Relaxed crystal structures

SrCa2Sc6O12 (P-3), relaxed in HSE06:
{"group": "P-3", "cell": {"a": 9.628, "c": 3.161}, "sites": [["Sr", "1a", 0, 0, 0], ["Ca", "2d", "1/3", "2/3", 0.248], ["Sc", "6g", 0.0024, 0.3502, 0.2553], ["O", "6g", 0.1077, 0.8095, 0.2464], ["O", "6g", 0.127, 0.525, 0.7497]]}

Ba2CaB6O12 (R-3), relaxed in HSE06:
{"group": "R-3", "cell": {"a": 7.165, "c": 18.02}, "sites": [["Ca", "3a", 0, 0, 0], ["Ba", "6c", 0, 0, 0.795], ["B", "18f", 0.2874, 0.4494, 0.0833], ["O", "18f", 0.2504, 0.2498, 0.0866], ["O", "18f", 0.4993, 0.6226, 0.0819]]}

Sr4CaO(O2)4 (I4/mmm), relaxed in HSE06:
{"group": "I4/mmm", "cell": {"a": 3.507, "c": 32.077}, "sites": [["Ca", "2b", 0, 0, 0.5], ["Sr", "4e", 0, 0, 0.0902], ["Sr", "4e", 0, 0, 0.3023], ["O", "2a", 0, 0, 0], ["O", "4e", 0, 0, 0.1744], ["O", "4e", 0, 0, 0.2203], ["O", "4e", 0, 0, 0.3847], ["O", "4e", 0, 0, 0.4299]]}

Ca5O(O2)4 (R-3m), relaxed in HSE06:
{"group": "R-3m", "cell": {"a": 3.585, "c": 52.152}, "sites": [["Ca", "3b", 0, 0, 0.5], ["Ca", "6c", 0, 0, 0.3071], ["Ca", "6c", 0, 0, 0.0962], ["O", "3a", 0, 0, 0], ["O", "6c", 0, 0, 0.3804], ["O", "6c", 0, 0, 0.4083], ["O", "6c", 0, 0, 0.2158], ["O", "6c", 0, 0, 0.1879]]}

CaHgB4O8 (P-1), relaxed in HSE06:
{"group": "P-1", "cell": {"a": 12.281, "b": 4.311, "c": 3.74, "alpha": 121.17, "beta": 89.26, "gamma": 88.34}, "sites": [["Ca", "1a", 0, 0, 0], ["Hg", "1f", 0.5, 0, 0.5], ["B", "2i", 0.1804, 0.4106, 0.7209], ["B", "2i", 0.2882, 0.9104, 0.7295], ["O", "2i", 0.0796, 0.2991, 0.6632], ["O", "2i", 0.1969, 0.7531, 0.7734], ["O", "2i", 0.2729, 0.2329, 0.742], ["O", "2i", 0.3905, 0.7684, 0.68]]}

CaHg2B6O12 (C2), relaxed in HSE06:
{"group": "C2", "cell": {"a": 6.436, "b": 4.325, "c": 18.767, "beta": 93.26}, "sites": [["Ca", "2a", 0, 0, 0], ["Hg", "4c", 0.8304, 0.2679, 0.3264], ["B", "4c", 0.8914, 0.5519, 0.1178], ["B", "4c", 0.9125, 0.0569, 0.1883], ["B", "4c", 0.7525, 0.4852, 0.465], ["O", "4c", 0.8446, 0.4591, 0.0518], ["O", "4c", 0.9204, 0.8716, 0.1287], ["O", "4c", 0.919, 0.3717, 0.1782], ["O", "4c", 0.9013, 0.9463, 0.2551], ["O", "4c", 0.7591, 0.5905, 0.3974], ["O", "4c", 0.7598, 0.171, 0.4764]]}

CaHg2B6O12 (P-1), relaxed in HSE06:
{"group": "P-1", "cell": {"a": 37.538, "b": 4.328, "c": 3.776, "alpha": 121.35, "beta": 93.22, "gamma": 88.98}, "sites": [["Ca", "2i", 0.1632, 0.0875, 0.6635], ["Hg", "1a", 0, 0, 0], ["Hg", "2i", 0.3264, 0.1749, 0.3261], ["Hg", "1e", 0.5, 0.5, 0], ["B", "2i", 0.0692, 0.1248, 0.8367], ["B", "2i", 0.1044, 0.6446, 0.8816], ["B", "2i", 0.2221, 0.5304, 0.4453], ["B", "2i", 0.2573, 0.05, 0.49], ["B", "2i", 0.3958, 0.311, 0.1724], ["B", "2i", 0.4308, 0.8007, 0.1608], ["O", "2i", 0.0357, 0.2486, 0.8548], ["O", "2i", 0.0743, 0.8054, 0.8279], ["O", "2i", 0.099, 0.2989, 0.8215], ["O", "2i", 0.1374, 0.7748, 0.9752], ["O", "2i", 0.1891, 0.4002, 0.3517], ["O", "2i", 0.2275, 0.8761, 0.5055], ["O", "2i", 0.2522, 0.3695, 0.4989], ["O", "2i", 0.2907, 0.926, 0.4714], ["O", "2i", 0.362, 0.4247, 0.1804], ["O", "2i", 0.4016, 0.0048, 0.1911], ["O", "2i", 0.4251, 0.4824, 0.1497], ["O", "2i", 0.4645, 0.8911, 0.1387]]}

CaHgB4O8 (P-1), relaxed in r2SCAN:
{"group": "P-1", "cell": {"a": 12.301, "b": 4.295, "c": 3.683, "alpha": 123.03, "beta": 89.81, "gamma": 87.58}, "sites": [["Ca", "1a", 0, 0, 0], ["Hg", "1f", 0.5, 0, 0.5], ["B", "2i", 0.1823, 0.4129, 0.7235], ["B", "2i", 0.2905, 0.9064, 0.7271], ["O", "2i", 0.081, 0.3058, 0.6741], ["O", "2i", 0.1982, 0.7551, 0.7697], ["O", "2i", 0.2757, 0.2323, 0.7406], ["O", "2i", 0.3928, 0.7571, 0.676]]}

CaHg2B6O12 (P-1), relaxed in HSE06:
{"group": "P-1", "cell": {"a": 14.389, "b": 7.375, "c": 3.836, "alpha": 71.16, "beta": 105.62, "gamma": 56.47}, "sites": [["Ca", "1f", 0.5, 0, 0.5], ["Hg", "2i", 0.8897, 0.4216, -0.0843], ["B", "2i", 0.1566, 0.0893, -0.0112], ["B", "2i", 0.2677, 0.6816, 0.0423], ["B", "2i", 0.3636, 0.8673, 0.0082], ["O", "2i", 0.06, 0.2949, -0.0281], ["O", "2i", 0.2718, 0.4859, 0.0898], ["O", "2i", 0.1594, 0.897, 0.0021], ["O", "2i", 0.2559, 0.0746, -0.0077], ["O", "2i", 0.3608, 0.6789, 0.0165], ["O", "2i", 0.4534, 0.871, 0.0091]]}

CaHg2B6O12 (C2), relaxed in HSE06:
{"group": "C2", "cell": {"a": 6.419, "b": 4.324, "c": 37.577, "beta": 93.14}, "sites": [["Ca", "4c", 0.1607, 0, 0.0767], ["Hg", "4c", -0.01, 0.269, 0.2399], ["Hg", "4c", 0.8303, 0.7692, 0.4133], ["B", "4c", 0.2725, 0.5576, 0.0178], ["B", "4c", 0.0511, 0.5525, 0.1356], ["B", "4c", 0.0717, 0.0576, 0.1708], ["B", "4c", 0.9129, 0.4868, 0.3091], ["B", "4c", 0.9081, 0.9868, 0.3441], ["B", "4c", 0.7525, 0.5515, 0.4825], ["O", "4c", 0.252, 0.8786, 0.0129], ["O", "4c", 0.3144, 0.4591, 0.0507], ["O", "4c", 0.0049, 0.4595, 0.1027], ["O", "4c", 0.0794, 0.8723, 0.1411], ["O", "4c", 0.0784, 0.3723, 0.1658], ["O", "4c", 0.0605, 0.9472, 0.2042], ["O", "4c", 0.9192, 0.5919, 0.2754], ["O", "4c", 0.9206, 0.1726, 0.3148], ["O", "4c", 0.9006, 0.6726, 0.3384], ["O", "4c", 0.9015, 0.0921, 0.3778], ["O", "4c", 0.7591, 0.4463, 0.4488], ["O", "4c", 0.7601, 0.8658, 0.4882]]}
